Relaxed structures from a DFT study of gaseous ReO3(OH); name: hydroxotrioxorhenium

They can include metastable forms and fragments. An ion may have rearranged or come apart. Learned potentials proposed many of the starting structures.

The neutral form of ReO3(OH) (1 H, 4 O and 1 Re atoms, singlet), relaxed in ωB97X-D3(BJ):
6
pbc="F F F"
Re -0.223 -0.267 0.283
O -0.541 -1.593 -0.715
O -1.653 0.609 0.491
O 0.367 -0.787 1.777
O 1.089 0.816 -0.485
H 0.962 1.221 -1.35

The cation of ReO3(OH) (1 H, 4 O and 1 Re atoms, charge +1, doublet), relaxed in ωB97X-D3(BJ):
6
pbc="F F F"
Re -0.17 -0.251 0.274
O -0.614 -1.897 -0.401
O -1.582 0.537 0.64
O 0.652 -0.59 1.683
O 0.883 0.685 -0.847
H 0.83 1.515 -1.349

The anion of ReO3(OH) (1 H, 4 O and 1 Re atoms, charge -1, doublet), relaxed in ωB97X-D3(BJ):
6
pbc="F F F"
Re -0.058 -0.45 0.288
O -0.437 -1.946 -0.478
O -1.4 0.695 0.167
O 0.536 -0.553 1.902
O 0.97 0.753 -0.839
H 0.39 1.501 -1.04
